Relaxed surfaces of CsBi3Hf11 (P-3m1)

Miller indices refer to the conventional cell with roughly a = 6.3 Å, c = 23.1 Å. A slab's termination, or an adsorbate's site, needn't be the most stable one. Unless it was free, the lattice is the bulk crystal's, which may come from another functional.

A (12-31) slab (30 Bi, 10 Cs and 110 Hf atoms), relaxed in r2SCAN with the first 58 atoms held:
150
Lattice="16.8135 0 0 -6.0048 23.288 0 0 0 26.6303" pbc="T T F"
Bi 10.809 2.974 11.405
Hf -2.402 10.498 11.427
Hf 6.001 10.523 11.429
Bi 1.201 18.254 11.427
Hf 9.582 18.158 11.465
Hf 6.03 5.501 11.845
Bi 14.412 5.406 11.883
Hf 9.612 13.136 11.882
Hf 1.201 13.162 11.884
Bi 4.804 20.686 11.905
Hf 3.009 15.66 12.009
Hf 11.407 15.66 12.002
Cs 14.412 1.597 12.225
Hf 1.201 8.092 12.339
Hf 9.612 8.092 12.334
Hf -1.814 18.245 12.436
Hf 3.008 10.616 12.461
Hf 11.407 10.615 12.455
Hf 6.643 18.249 12.479
Bi 8.407 20.748 12.596
Bi 1.201 3.098 12.786
Hf 2.964 5.596 12.903
Hf 11.422 5.6 12.947
Hf -1.799 13.23 12.928
Hf 6.599 13.229 12.921
Hf -0.004 15.754 13.049
Hf 8.407 15.753 13.044
Cs -4.804 22.248 13.158
Hf -1.799 8.186 13.381
Hf 6.599 8.185 13.373
Bi 4.804 3.16 13.477
Hf -0.004 10.709 13.501
Hf 8.407 10.684 13.498
Hf 3.578 18.344 13.537
Bi 12.01 18.44 13.499
Hf 0.025 5.687 13.917
Bi 8.407 5.591 13.955
Hf 3.607 13.322 13.953
Hf 12.01 13.347 13.956
Bi -1.201 20.871 13.977
Hf -2.996 15.846 14.081
Hf 5.402 15.845 14.074
Cs 8.407 1.783 14.297
Hf 3.607 8.278 14.405
Hf 12.01 8.278 14.41
Hf 5.402 10.801 14.526
Hf 13.817 10.802 14.533
Hf 8.995 18.431 14.507
Hf 0.638 18.435 14.551
Bi 2.402 20.933 14.668
Bi 12.01 3.284 14.858
Hf 5.417 5.786 15.019
Hf 13.773 5.782 14.975
Hf 0.595 13.415 14.993
Hf 9.009 13.416 15
Hf 2.402 15.939 15.116
Hf 10.804 15.939 15.121
Cs 6.005 22.434 15.229
Bi 4.284 17.956 7.313
Hf 4.879 7.891 8.385
Hf 13.069 7.871 8.354
Hf -1.648 10.122 8.546
Hf 6.805 10.269 8.519
Hf 1.766 17.474 8.521
Hf 10.291 17.702 8.597
Bi 13.416 2.881 8.709
Hf 6.631 5.457 8.936
Hf 14.977 5.504 8.935
Hf 1.611 12.827 8.867
Hf 9.984 12.88 8.875
Cs 7.229 21.793 8.883
Hf 3.745 15.334 8.99
Bi -0.364 2.946 9.058
Hf 12.213 15.337 9.064
Bi 7.267 17.863 9.222
Hf 10.213 7.829 9.266
Hf 1.738 7.947 9.32
Hf 3.689 10.389 9.43
Hf 12.055 10.435 9.384
Hf -1.299 17.632 9.425
Bi 10.943 20.342 9.529
Bi 3.581 5.364 9.651
Hf 12.089 5.408 9.753
Hf -1.236 12.932 9.849
Cs 3.399 1.523 9.925
Hf 7.18 12.979 9.917
Hf 0.603 15.401 10.054
Hf 9.004 15.491 10.051
Bi -2.37 20.344 10.15
Hf 7.282 7.961 10.284
Bi 7.269 3.014 10.403
Hf -1.107 7.918 10.41
Hf 0.537 10.488 10.431
Hf 9 10.496 10.415
Hf -4.129 17.953 10.43
Hf 4.187 18.102 10.369
Hf 0.625 5.374 10.807
Hf 9 5.468 10.858
Hf 4.203 13.041 10.894
Hf 12.575 13.003 10.868
Cs 1.242 22.065 10.914
Hf 5.949 15.631 10.993
Hf -2.469 15.496 11.057
Hf 4.14 7.999 11.293
Hf 12.586 8.017 11.276
Hf 0.643 8.325 15.365
Hf 9.126 8.384 15.366
Hf 2.399 10.868 15.506
Hf 10.835 10.915 15.507
Bi 15.632 3.378 15.659
Hf -2.479 18.595 15.672
Bi 5.972 18.588 15.709
Hf -2.352 13.468 16.002
Hf 6.056 13.515 15.956
Hf 7.762 16.035 15.96
Hf 10.849 5.879 16.064
Hf -0.617 16.05 16.084
Bi 2.392 5.834 16.168
Cs 2.4 2.007 16.385
Hf 14.288 8.465 16.455
Hf 5.968 8.601 16.471
Hf -0.577 10.924 16.535
Hf 7.872 11.014 16.56
Hf 2.79 18.502 16.637
Bi 9.736 20.972 16.611
Hf 11.498 18.426 16.719
Hf -0.736 5.977 16.879
Bi -3.979 21.049 16.858
Hf 7.793 6.261 16.971
Hf 2.94 13.456 17.029
Hf 11.328 13.479 17.02
Hf -3.643 15.939 17.201
Hf 4.707 15.96 17.15
Bi 6.194 3.7 17.282
Hf 2.952 8.643 17.363
Hf 11.337 8.626 17.371
Hf 8.573 18.38 17.411
Hf 13.392 11.077 17.505
Hf 5.06 11.197 17.567
Bi 3.218 21.215 17.587
Cs -0.322 22.48 17.563
Bi -0.232 18.535 17.738
Bi 9.315 3.907 17.855
Hf 4.868 6.358 17.904
Hf -0.127 13.739 17.853
Hf 8.196 13.835 17.877
Hf 1.79 16.019 18.039
Bi 13.27 6.152 18.135
Hf 10.335 16.039 18.05
Cs 12.924 2.402 18.512
